Crystal record: NbSeF2 (P4/mmm)

NbSeF2 was built from NbSF2 (P4/mmm; itself a randomly generated crystal) by replacing S by Se.

PBEsol: plane-wave DFT (VASP), gave the structure
SevenNet-l3i5: machine-learned potential, relaxed for itself
SCAN: meta-GGA DFT (VASP), relaxed for itself

Computing times, on virtual CPUs of a shared server
Method | k-points | One run
PBEsol (VASP) | 9×9×8 | 49 s on 1 CPU
SCAN (VASP) | 9×9×8 | 3.2 min on 1 CPU
SevenNet-l3i5 | n/a | 1.7 s on 1 CPU
One run is the wall time to compute the 4-atom cell from scratch, at fixed geometry with those k-points, plus any analysis of its bands, orbitals and charges, which differs between methods.

The density of states is a broadened average over interpolated bands, and can be 20% or more from the value at the Fermi level itself. PBEsol: This metal's phonons change too much with the k-mesh or smearing to give. The Fermi velocity is from interpolated bands, which at times puts it 10 to 20% too low.

The crystal is tetragonal (P4/mmm). Its primitive cell in POSCAR format:
NbSeF2
1.0
-4.0508 0 0
0 -4.0508 0
0 0 4.9337
F Se Nb
2 1 1
Direct
0.5 0 0.5
0 0.5 0.5
0.5 0.5 0
0.5 0.5 0.5

At 0 K, PBEsol finds no imaginary vibration at the zone centre, though SevenNet-l3i5 finds it unstable, with imaginary vibration in a supercell of 32 atoms (down to 49i cm⁻¹).

Property | PBEsol | SevenNet-l3i5 | SCAN
Formation energy (eV/atom) | −1.946 | −1.904 | n/a
Volume per atom (Å³) | 20.24 | 21.50 | 20.92
Bulk modulus (GPa) | 102 | 98 | n/a
Density of states at E_F (states/eV per atom) | 0.48 | n/a | 0.53
Shear modulus (GPa) | 43 | 40 | n/a
Debye temperature from elasticity (K) | 385 | 376 | n/a
Mean Fermi velocity (10⁵ m/s) | 4.9 | n/a | 4.6

It has no band gap in PBEsol, and the states at the Fermi level are mainly Nb d.